Relaxed surfaces of HfGeCl2Br4 (P1)

Miller indices refer to the conventional cell with roughly a = 6.9 Å, b = 6.8 Å, c = 7.4 Å, alpha = 116.7°, beta = 90.0°, gamma = 120.7°. A slab's termination, or an adsorbate's site, needn't be the most stable one. Unless it was free, the lattice is the bulk crystal's, which may come from another functional.

A (001) slab (8 Br, 4 Cl, 2 Ge and 2 Hf atoms), relaxed in r2SCAN with the first 6 atoms held:
16
Lattice="6.8179 0 0 -3.3706 5.9172 0 0 0 24.365" pbc="T T F"
Cl 4.57 0.203 10.438
Br 1.371 1.818 10.534
Br 4.499 3.794 10.534
Br -0.953 1.915 13.836
Br -0.849 5.624 13.831
Cl 2.171 3.708 13.92
Br 2.364 0.035 7.505
Br 2.468 3.745 7.499
Cl 5.488 1.828 7.589
Hf 3.526 1.865 9.006
Ge -3.261 5.808 9.016
Ge 3.61 1.77 15.346
Hf 0.208 3.744 15.335
Cl 1.253 2.082 16.769
Br -1.946 3.698 16.865
Br 1.182 5.673 16.865

A (010) slab (24 Br, 12 Cl, 6 Ge and 6 Hf atoms), relaxed in r2SCAN with the first 20 atoms held:
48
Lattice="7.3906 0 0 0.0852 13.696 0 0 0 30.1399" pbc="T T F"
Cl 4.696 4.343 12.547
Cl 4.739 11.191 12.547
Br 1.006 5.78 12.995
Br 1.049 12.628 12.995
Ge 2.34 3.441 13.692
Ge 2.382 10.289 13.692
Br 0.071 2.195 14.52
Br 0.114 9.043 14.52
Br 3.565 1.132 14.578
Br 3.607 7.98 14.578
Hf 1.3 0.022 15.364
Hf 1.343 6.87 15.364
Br 2.706 4.705 16.042
Br 2.748 11.553 16.042
Cl 6.63 5.926 16.102
Cl 6.672 12.774 16.102
Cl 1.636 0.93 17.593
Cl 1.678 7.778 17.593
Br 5.336 2.367 18.041
Br 5.379 9.215 18.041
Cl 0.285 0.99 7.84
Br 4.134 2.683 7.842
Br 3.902 9.223 7.972
Ge 5.679 0.259 8.394
Ge 5.337 6.99 8.762
Br 3.208 5.832 9.539
Br 6.55 11.458 9.457
Br 6.667 4.708 9.65
Br 2.962 12.485 9.554
Hf 4.407 3.495 10.281
Hf 4.242 10.485 10.279
Br 5.686 1.286 10.857
Cl 2.256 2.645 10.93
Br 5.763 8.177 10.909
Cl 2.299 9.285 11.128
Ge 6.647 7.1 18.762
Ge 6.808 13.531 18.774
Br 4.483 5.612 19.52
Br 4.428 12.477 19.492
Br 0.525 11.379 19.631
Hf 5.783 3.431 20.271
Br 0.546 4.706 20.378
Hf 5.519 10.35 20.601
Br 7.053 1.254 21.055
Cl 3.483 9.341 21.087
Br 6.983 8.22 21.151
Cl 4.31 3.212 22.041
Cl 5.928 11.342 22.653

A (1-22) slab (16 Br, 8 Cl, 4 Ge and 4 Hf atoms), relaxed in r2SCAN with the first 16 atoms held:
32
Lattice="7.4745 0 0 -3.0117 11.445 0 0 0 28.9839" pbc="T T F"
Cl 2.914 0.76 12.527
Br 1.02 8.233 12.827
Br 1.997 4.654 12.899
Ge 4.308 3.122 13.11
Hf 3.294 6.932 13.11
Br 5.53 5.519 13.214
Cl 4.579 8.982 13.343
Br 6.67 1.741 13.471
Cl 3.004 6.88 15.513
Br 4.122 2.908 15.813
Br 2.087 10.774 15.885
Hf 6.396 1.607 16.096
Ge 4.399 9.242 16.095
Br 1.158 0.194 16.199
Cl 0.206 3.656 16.329
Br -0.713 7.861 16.457
Br 3.591 0.831 7.623
Br 0.871 2.179 9.851
Hf 3.026 0.984 10.051
Br -1.132 9.987 10.069
Ge 1.152 8.673 10.234
Cl 4.503 2.896 10.444
Br 2.394 10.776 10.427
Br 3.598 7.079 10.541
Cl 6.118 1.604 18.497
Br 5.393 5.28 18.69
Ge 0.024 4.03 18.803
Br 1.374 6.29 18.9
Br 4.298 8.923 18.869
Hf -0.806 7.872 19.119
Cl 0.43 9.812 19.332
Cl -1.083 7.368 21.383

A (1-21) slab (16 Br, 8 Cl, 4 Ge and 4 Hf atoms), relaxed in r2SCAN with the first 13 atoms held:
32
Lattice="7.5093 0 0 -1.1465 9.9787 0 0 0 29.3791" pbc="T T F"
Br 0.977 4.112 12.031
Br 2.975 7.238 11.951
Ge 1.153 1.545 13.087
Hf 3.264 4.875 13.082
Br 3.523 2.415 14.023
Cl 5.373 5.494 14.119
Br 0.259 9.067 14.317
Cl 2.103 5.643 15.062
Br -0.182 2.207 15.36
Br 4.183 9.06 15.44
Ge 4.358 6.493 16.495
Hf -1.04 9.823 16.49
Br -0.781 7.363 17.432
Br 0.131 9.009 7.707
Br -0.176 2.387 8.609
Br 4.055 9.273 8.871
Hf 0.11 0.152 9.618
Ge 4.395 6.801 9.805
Cl 2.197 0.55 10.837
Br 6.524 7.486 10.837
Br 4.574 4.15 10.964
Cl 6.493 0.749 11.785
Cl 2.282 0.502 17.631
Br 4.668 4.047 17.635
Cl 6.532 0.62 18.494
Br 1.167 3.754 18.76
Br 3.001 7.039 18.858
Ge 1.437 1.498 19.702
Hf 3.578 4.753 19.988
Br 3.835 2.145 20.596
Cl 5.624 5.324 20.903
Cl 2.229 5.173 21.848
